Relaxed structures: CdSe/MgS0.4375Te0.5625 on Cd0.6875Mg0.3125Se(001)

Each layer is strained to the substrate's lattice, and an alloy is one quasirandom cell.

A superlattice of the two layers (Cd24Mg24S9Se24Te15), relaxed in r2SCAN:
96
Lattice="8.5687 0 0 0 8.5687 0 0 0 36.8497" pbc="T T T"
Cd 0.04 4.163 0.697
Cd 8.56 0.105 0.771
Cd 4.257 4.263 0.826
Cd 4.301 0.018 0.89
Se 2.107 4.253 2.349
Se 6.468 4.255 2.286
Se 2.11 0.023 2.361
Se 6.466 0.024 2.377
Cd 6.458 6.395 3.846
Cd 2.14 2.14 3.928
Cd 6.432 2.169 3.911
Cd 2.113 6.422 3.862
Se 4.29 2.145 5.447
Se 4.29 6.42 5.375
Se 8.566 6.42 5.436
Se 8.565 2.145 5.461
Cd 0.003 4.29 6.988
Cd 4.283 4.306 6.961
Cd 4.286 8.544 6.954
Cd 0 8.56 6.982
Se 2.151 4.287 8.516
Se 6.42 4.287 8.511
Se 2.151 8.564 8.517
Se 6.42 8.564 8.514
Cd 6.428 2.143 10.049
Cd 2.143 2.145 10.058
Cd 2.144 6.423 10.063
Cd 6.426 6.424 10.053
Se 4.29 2.156 11.596
Se 8.565 2.154 11.604
Se 4.29 6.414 11.598
Se 8.565 6.414 11.596
Cd 4.288 0.001 13.111
Cd 0 8.563 13.12
Cd 4.31 4.284 13.158
Cd 8.545 4.29 13.165
Se 2.148 8.555 14.647
Se 2.147 4.299 14.673
Se 6.423 4.298 14.748
Se 6.423 8.558 14.655
Cd 2.143 2.136 16.171
Cd 6.429 2.097 16.228
Cd 2.175 6.435 16.218
Cd 6.397 6.476 16.27
Se 0.024 2.096 17.748
Se 4.262 2.094 17.752
Se 0.022 6.482 17.757
Se 4.263 6.485 17.841
Mg 4.298 4.257 19.114
Mg 8.556 4.289 19.065
Mg 0.147 0.005 19.246
Mg 4.13 0.046 19.302
S 2.113 0.044 20.736
Te 6.45 0.042 20.813
Te 6.45 4.227 20.812
Te 2.122 4.251 20.751
Mg 2.137 6.61 22.153
Mg 1.982 1.97 22.293
Mg 6.423 6.419 22.438
Mg 6.601 2.131 22.6
S 0.115 2.118 23.912
Te 4.187 2.128 23.95
Te 0.1 6.438 23.985
Te 4.179 6.439 23.994
Mg 0.194 0.203 25.443
Mg 0.211 4.072 25.42
Mg 4.093 0.016 25.682
Mg 4.089 4.266 25.667
S 2.059 0.068 27.028
Te 6.5 0.068 26.993
S 2.061 4.216 27.036
Te 6.505 4.214 27.025
Mg 1.933 6.433 28.195
Mg 2.118 2.135 28.405
Mg 6.615 6.452 28.597
Mg 6.44 2.105 28.795
S 4.167 2.1 29.821
Te 4.154 6.482 29.843
S 0.119 2.105 29.856
S 0.127 6.464 29.86
Mg 0.093 4.281 31.032
Mg 0.214 0.01 31.188
Mg 4.207 4.095 31.212
Mg 4.061 0.216 31.389
Te 6.481 0.075 32.722
Te 6.487 4.198 32.718
S 2.067 0.085 32.824
Te 2.081 4.214 32.896
Mg 2.137 6.629 34.198
Mg 6.407 6.419 34.3
Mg 1.914 1.947 34.453
Mg 6.652 2.133 34.55
Te 4.262 2.11 35.919
Te 0.019 6.452 35.945
S 0.029 2.102 36.007
Te 4.242 6.454 35.953
